Relaxed structures: RbCdScN2

The amount of Ti in RbCdScN2 was varied, by putting it in place of one Sc atom in cells of 30 and 20 atoms. In each cell the atoms and the lattice relaxed.

RbCdScN2 (P-4m2), relaxed in LDA+U (Quantum ESPRESSO):
{"group": "P-4m2", "cell": {"a": 3.926, "c": 6.451}, "sites": [["Cd", "1a", 0, 0, 0], ["N", "2g", 0, 0.5, 0.8497], ["Rb", "1d", 0, 0, 0.5], ["Sc", "1b", 0.5, 0.5, 0]]}

RbCdScN2 (P-4m2), relaxed in r2SCAN (VASP):
{"group": "P-4m2", "cell": {"a": 4.013, "c": 6.641}, "sites": [["Cd", "1a", 0, 0, 0], ["N", "2g", 0, 0.5, 0.854], ["Rb", "1d", 0, 0, 0.5], ["Sc", "1b", 0.5, 0.5, 0]]}

RbCdScN2 (P-4m2), relaxed in PBEsol (SIESTA):
{"group": "P-4m2", "cell": {"a": 3.975, "c": 6.541}, "sites": [["Cd", "1a", 0, 0, 0], ["N", "2g", 0, 0.5, 0.8491], ["Rb", "1d", 0, 0, 0.5], ["Sc", "1b", 0.5, 0.5, 0]]}

Ti substituting for Sc in RbCdScN2 (P-4m2), 16.7% Ti, relaxed in PBE (VASP):
30
Lattice="3.9767 -4.1158 6.7697 -3.9767 4.1158 6.7697 -3.978 -8.2329 0" pbc="T T T"
Rb -3.995 -8.093 3.369
Rb -3.968 -4.149 3.388
Rb 0.093 -4.046 3.386
N -5.977 -4.557 5.589
N -1.978 0.44 5.589
N -2.055 -8.209 5.838
N 2.054 -4.139 5.838
N -2.043 -4.179 5.92
Cd -7.829 -4.066 6.738
Cd -4.15 -4.101 6.744
Sc 1.988 -2.058 6.74
Cd -0.125 -0.052 6.738
Cd -3.805 -0.016 6.744
Ti -1.988 2.058 6.706
Cd -0.053 -8.141 6.777
Cd 0.051 -4.208 6.777
Sc -2.089 -6.174 6.853
Sc 2.088 -6.175 6.853
Sc -1.997 -2.3 6.876
Sc -5.958 -1.817 6.876
N 0.021 -10.244 7.695
N -4.15 -6.186 7.709
N -0.022 -2.105 7.695
N -3.804 2.069 7.709
N -0.001 -6.174 7.817
N -3.977 -2.059 7.756
Rb 0.017 -0.14 10.139
Rb -4.071 -4.187 10.155
Rb -0.01 -4.084 10.157
N -1.935 -4.054 12.69

Ti substituting for Sc in RbCdScN2 (P-4m2), 16.7% Ti, relaxed in PBEsol (SIESTA):
30
Lattice="3.9565 -3.9831 6.5854 -3.9565 3.9831 6.5854 -3.9578 -7.9674 0" pbc="T T T"
Rb -3.94 -7.915 3.293
Rb -3.955 -4.043 3.295
Rb 0.055 -3.987 3.293
N -5.937 -4.243 5.548
N -1.977 0.259 5.548
N -2.004 -7.933 5.631
N -2.001 -4.004 5.639
N 2.002 -4.017 5.631
Cd -0.011 -7.946 6.587
Sc -1.996 -5.975 6.624
Sc 1.994 -5.975 6.624
Cd -7.872 -3.987 6.585
Cd -4.009 -4 6.584
Cd 0.01 -4.005 6.587
Sc -1.989 -2.057 6.575
Sc 1.978 -1.992 6.571
Sc -5.925 -1.927 6.575
Cd -3.905 0.016 6.584
Cd -0.043 0.002 6.585
Ti -1.978 1.992 6.578
N 0.031 -9.955 7.531
N -3.957 -1.992 7.533
N -0.032 -1.996 7.531
N -4.154 -5.98 7.584
N -0.001 -5.975 7.586
N -3.76 1.995 7.584
Rb -4.012 -3.98 9.879
Rb -0.003 -3.925 9.881
Rb -0.018 -0.053 9.879
N -1.957 -3.963 12.224

Ti substituting for Sc in RbCdScN2 (P-4m2), 25% Ti, relaxed in PBE (VASP):
{"group": "Imm2", "cell": {"a": 8.049, "b": 8.049, "c": 13.584}, "sites": [["Cd", "8e", 0.2469, 0.2531, 0.75], ["N", "4c", 0.2221, 0.5, 0.8239], ["N", "4c", 0.242, 0, 0.8165], ["N", "4d", 0, 0.2422, 0.1835], ["N", "4d", 0, 0.2779, 0.676], ["Rb", "8e", 0.2445, 0.2445, 0], ["Sc", "2a", 0, 0, 0.2552], ["Sc", "2a", 0, 0, 0.7447], ["Sc", "2b", 0, 0.5, 0.25], ["Ti", "2b", 0, 0.5, 0.75]]}

Ti substituting for Sc in RbCdScN2 (P-4m2), 25% Ti, relaxed in LDA+U (Quantum ESPRESSO):
{"group": "Imm2", "cell": {"a": 7.848, "b": 7.85, "c": 13.027}, "sites": [["Cd", "8e", 0.2485, 0.2515, 0.75], ["N", "4c", 0.2274, 0.5, 0.8248], ["N", "4c", 0.2433, 0, 0.8199], ["N", "4d", 0, 0.2434, 0.1802], ["N", "4d", 0, 0.2729, 0.6751], ["Rb", "8e", 0.2437, 0.2437, 0], ["Sc", "2a", 0, 0, 0.2554], ["Sc", "2a", 0, 0, 0.7447], ["Sc", "2b", 0, 0.5, 0.25], ["Ti", "2b", 0, 0.5, 0.75]]}

Ti substituting for Sc in RbCdScN2 (P-4m2), 25% Ti, relaxed in r2SCAN (VASP):
{"group": "Imm2", "cell": {"a": 8.008, "b": 8.01, "c": 13.406}, "sites": [["Cd", "8e", 0.2468, 0.2532, 0.25], ["N", "4c", 0.2224, 0.5, 0.3242], ["N", "4c", 0.2417, 0, 0.3161], ["N", "4d", 0, 0.2417, 0.6839], ["N", "4d", 0, 0.2777, 0.1758], ["Rb", "8e", 0.2431, 0.2431, 0.5], ["Sc", "2a", 0, 0, 0.2432], ["Sc", "2a", 0, 0, 0.7567], ["Sc", "2b", 0, 0.5, 0.75], ["Ti", "2b", 0, 0.5, 0.25]]}

Ti substituting for Sc in RbCdScN2 (P-4m2), 25% Ti, relaxed in PBEsol (SIESTA):
{"group": "Imm2", "cell": {"a": 7.932, "b": 7.933, "c": 13.195}, "sites": [["Cd", "8e", 0.2473, 0.2527, 0.25], ["N", "4c", 0.2235, 0.5, 0.3263], ["N", "4c", 0.2425, 0, 0.3198], ["N", "4d", 0, 0.2425, 0.6802], ["N", "4d", 0, 0.2765, 0.1737], ["Rb", "8e", 0.2437, 0.2437, 0.5], ["Sc", "2a", 0, 0, 0.2448], ["Sc", "2a", 0, 0, 0.7552], ["Sc", "2b", 0, 0.5, 0.7499], ["Ti", "2b", 0, 0.5, 0.25]]}
